Relaxed surfaces of Mg3As2 (P-3m1)

Miller indices refer to the conventional cell with roughly a = 4.2 Å, c = 6.7 Å. A slab's termination, or an adsorbate's site, needn't be the most stable one. Unless it was free, the lattice is the bulk crystal's, which may come from another functional.

A (10-11) slab (10 As and 15 Mg atoms), relaxed in r2SCAN+rVV10:
25
Lattice="4.2507 0 0 2.1253 7.6545 0 0 0 29.223" pbc="T T F"
Mg 2.125 1.49 7.33
As 4.251 0.13 7.778
As 2.125 3.929 8.346
Mg 4.251 5.796 8.376
Mg 4.251 2.64 9.152
Mg 2.125 7.46 10.377
As 4.251 6.105 11.077
Mg 2.125 4.104 11.302
As 4.251 2.179 11.718
Mg 2.125 0.858 12.402
Mg 4.251 5.626 13.623
As 2.125 4.302 14.276
Mg 4.251 2.343 14.611
As 2.125 0.385 14.946
Mg 2.125 6.716 15.6
Mg 2.125 3.829 16.821
As 4.251 2.508 17.505
Mg 2.125 0.582 17.921
As 2.125 6.236 18.146
Mg 4.251 4.881 18.846
Mg 4.251 2.047 20.071
Mg 2.125 6.546 20.847
As 2.125 0.758 20.877
As 4.251 4.557 21.445
Mg 2.125 3.197 21.893

A (10-12) slab (24 As and 36 Mg atoms), relaxed in r2SCAN+rVV10:
60
Lattice="8.5014 0 0 0 9.9622 0 0 0 29.1995" pbc="T T F"
As 2.034 2.171 7.401
As 6.468 2.171 7.401
Mg 0 3.758 7.385
Mg 4.251 3.337 7.462
Mg 0 0.677 7.627
As 4.251 5.295 9.218
As 0 5.522 9.281
Mg 2.057 3.897 9.552
Mg 6.444 3.897 9.552
Mg 2.274 0.755 9.655
Mg 6.227 0.755 9.655
Mg 2.245 7.118 9.845
Mg 6.257 7.118 9.845
As 0 9.244 9.821
As 4.251 9.084 10.021
As 2.147 2.552 11.782
As 6.354 2.552 11.782
Mg 0 1.128 11.867
Mg 4.251 1.034 12.046
Mg 4.251 4.475 12.007
Mg 0 4.552 12.067
Mg 0 8 12.171
Mg 4.251 7.945 12.35
As 2.096 6.492 12.488
As 6.405 6.492 12.488
As 0 9.848 14.179
As 4.251 9.793 14.343
Mg 2.091 8.364 14.486
Mg 6.41 8.364 14.486
Mg 2.087 1.801 14.6
Mg 6.414 1.801 14.6
Mg 2.091 5.199 14.713
Mg 6.41 5.199 14.713
As 4.251 3.77 14.856
As 0 3.716 15.021
As 2.096 7.072 16.711
As 6.405 7.072 16.711
Mg 4.251 5.618 16.85
Mg 0 5.563 17.029
Mg 0 9.011 17.133
Mg 4.251 2.567 17.153
Mg 4.251 9.088 17.193
Mg 0 2.473 17.333
As 2.147 1.049 17.417
As 6.354 1.049 17.417
As 4.251 4.479 19.179
As 0 4.32 19.379
Mg 2.245 6.445 19.355
Mg 6.257 6.445 19.355
Mg 2.274 2.846 19.544
Mg 6.227 2.846 19.544
Mg 2.057 9.667 19.648
Mg 6.444 9.667 19.648
As 0 8.042 19.918
As 4.251 8.268 19.982
Mg 0 2.924 21.572
Mg 4.251 0.265 21.737
As 2.034 1.431 21.799
As 6.468 1.431 21.799
Mg 0 9.806 21.814

A (0001) slab (4 As and 6 Mg atoms), relaxed in r2SCAN+rVV10:
10
Lattice="4.2507 0 0 -2.1253 3.6812 0 0 0 25.8359" pbc="T T F"
Mg 2.125 1.227 7.305
As 0 2.454 7.952
Mg 0 0 9.575
As 2.125 1.227 11.128
Mg 0 2.454 11.961
Mg 2.125 1.227 13.874
As 0 2.454 14.708
Mg 0 0 16.261
As 2.125 1.227 17.883
Mg 0 2.454 18.531

A (20-21) slab (24 As and 36 Mg atoms), relaxed in r2SCAN+rVV10:
60
Lattice="8.5014 0 0 2.1253 13.9181 0 0 0 24.9703" pbc="T T F"
Mg 8.551 9.423 7.401
Mg 4.214 9.399 7.459
Mg 2.143 13.363 7.799
As 8.571 11.968 7.912
As 4.194 11.941 7.963
As 6.397 8.267 8.124
As 2.115 8.126 8.219
Mg 6.399 11.076 8.857
Mg 2.193 2.144 9.086
Mg 6.287 2.146 9.054
Mg 2.11 10.766 9.054
Mg 4.24 6.45 9.169
Mg 8.49 6.494 9.168
As 6.349 4.698 9.545
As 2.138 4.684 9.595
As 8.487 1.042 9.792
As 4.242 0.894 9.868
Mg 8.483 3.67 10.595
Mg 8.446 12.871 10.624
Mg 4.255 3.603 10.676
Mg 6.381 8.543 10.718
Mg 4.314 12.815 10.651
Mg 2.121 8.432 10.856
As 6.383 11.114 11.532
As 2.122 11.094 11.632
As 4.288 7.334 11.725
As 8.465 7.355 11.787
Mg 4.229 1.046 12.442
Mg 8.522 1.01 12.429
Mg 2.138 5.448 12.471
Mg 6.364 5.549 12.499
Mg 4.273 9.951 12.528
Mg 8.481 9.987 12.541
As 8.537 3.642 13.183
As 4.213 3.663 13.245
As 8.504 13.821 13.339
As 4.244 13.801 13.439
Mg 6.38 2.566 14.114
Mg 2.121 2.454 14.252
Mg 4.247 7.394 14.294
Mg 2.181 12.045 14.346
Mg 6.313 12.1 14.32
Mg 8.52 7.327 14.375
As 4.26 10.104 15.103
As 8.516 9.955 15.178
As 2.153 6.3 15.425
As 6.363 6.313 15.376
Mg 4.261 4.547 15.802
Mg 8.513 4.503 15.803
Mg 6.391 0.231 15.916
Mg 2.214 8.851 15.916
Mg 6.309 8.853 15.885
Mg 4.228 13.839 16.113
As 2.104 2.73 16.846
As 6.386 2.871 16.751
As 6.433 12.974 17.008
As 2.056 12.948 17.059
Mg 8.484 11.552 17.171
Mg 4.287 1.598 17.512
Mg 8.452 1.574 17.57
